Relaxed surfaces of Na3PaO4 (I4/mmm)

Miller indices refer to the conventional cell with roughly a = 4.7 Å, c = 9.6 Å. A slab's termination, or an adsorbate's site, needn't be the most stable one. Unless it was free, the lattice is the bulk crystal's, which may come from another functional.

A (100) slab (15 Na, 20 O and 5 Pa atoms), relaxed in r2SCAN:
40
Lattice="4.6662 0 0 0 9.8899 0 0 0 24.8324" pbc="T T F"
Na 0 0 7.653
O 0 2.969 7.651
O 2.333 4.945 7.738
O 0 6.921 7.651
Na 2.333 2.391 7.77
Pa 0 4.945 7.788
Na 2.333 7.499 7.77
O 2.333 0 7.93
O 0 4.945 10.01
O 0 0 10.078
Pa 2.333 0 10.073
O 2.333 2.083 10.085
Na 0 2.439 10.079
Na 2.333 4.945 10.087
Na 0 7.451 10.079
O 2.333 7.807 10.085
Na 0 0 12.416
O 2.333 0 12.416
Na 2.333 2.456 12.416
O 0 2.958 12.416
Pa 0 4.945 12.416
O 2.333 4.945 12.416
O 0 6.932 12.416
Na 2.333 7.434 12.416
O 2.333 2.083 14.747
Na 2.333 4.945 14.745
O 2.333 7.807 14.747
O 0 0 14.754
Pa 2.333 0 14.76
Na 0 2.439 14.753
O 0 4.945 14.823
Na 0 7.451 14.753
O 2.333 0 16.902
Pa 0 4.945 17.045
Na 2.333 2.391 17.063
O 2.333 4.945 17.094
Na 2.333 7.499 17.063
Na 0 0 17.179
O 0 2.969 17.182
O 0 6.921 17.182

A (001) slab (9 Na, 12 O and 3 Pa atoms), relaxed in r2SCAN with the first 12 atoms held:
24
Lattice="4.6662 0 0 0 4.6662 0 0 0 30.3349" pbc="T T F"
O 2.333 2.333 12.244
Na 2.333 0 12.695
Na 0 2.333 12.695
O 0 0 13.146
Pa 0 0 15.167
O 2.333 0 15.167
O 0 2.333 15.167
Na 2.333 2.333 15.167
O 0 0 17.189
Na 2.333 0 17.64
Na 0 2.333 17.64
O 2.333 2.333 18.091
Na 0 2.333 7.845
O 2.333 2.333 8.183
O 0 2.333 10.201
Pa 2.333 2.333 10.187
O 2.333 0 10.349
Na 0 0 10.704
Na 0 0 19.631
O 2.333 0 19.986
O 0 2.333 20.134
Pa 2.333 2.333 20.148
O 2.333 2.333 22.152
Na 0 2.333 22.49

A (101) slab (18 Na, 24 O and 6 Pa atoms), relaxed in r2SCAN with the first 20 atoms held:
48
Lattice="4.6662 0 0 0 10.9354 0 0 0 28.1602" pbc="T T F"
O 0 3.477 11.97
Na 2.333 3.477 11.97
Na 0 8.944 11.97
O 2.333 8.944 11.97
Na 2.333 0.245 13.025
Na 0 5.713 13.025
O 0 0.653 13.217
O 2.333 6.12 13.217
Pa 0 2.481 14.08
O 2.333 2.481 14.08
O 0 7.949 14.08
Pa 2.333 7.949 14.08
O 0 4.309 14.943
O 2.333 9.777 14.943
Na 2.333 4.717 15.135
Na 0 10.185 15.135
O 0 1.486 16.19
Na 2.333 1.486 16.19
Na 0 6.953 16.19
O 2.333 6.953 16.19
Na 0 0.435 7.781
O 2.333 0.16 8
Na 0 7.889 8.83
Na 2.333 2.228 8.86
O 0 2.682 8.941
O 2.333 8.128 8.992
O 0 9.994 9.836
Pa 2.333 10.025 9.8
Pa 0 4.389 9.924
O 2.333 4.408 9.885
O 0 6.239 10.623
O 2.333 0.938 10.799
Na 2.333 6.757 10.837
Na 0 1.175 10.96
Na 2.333 9.255 17.2
Na 0 3.672 17.324
O 0 9.492 17.361
O 2.333 4.191 17.537
Pa 2.333 6.041 18.236
O 2.333 0.436 18.324
O 0 6.021 18.275
Pa 0 0.405 18.36
O 0 2.302 19.168
O 2.333 7.748 19.219
Na 2.333 2.541 19.33
Na 0 8.202 19.301
O 0 10.27 20.16
Na 2.333 9.995 20.379
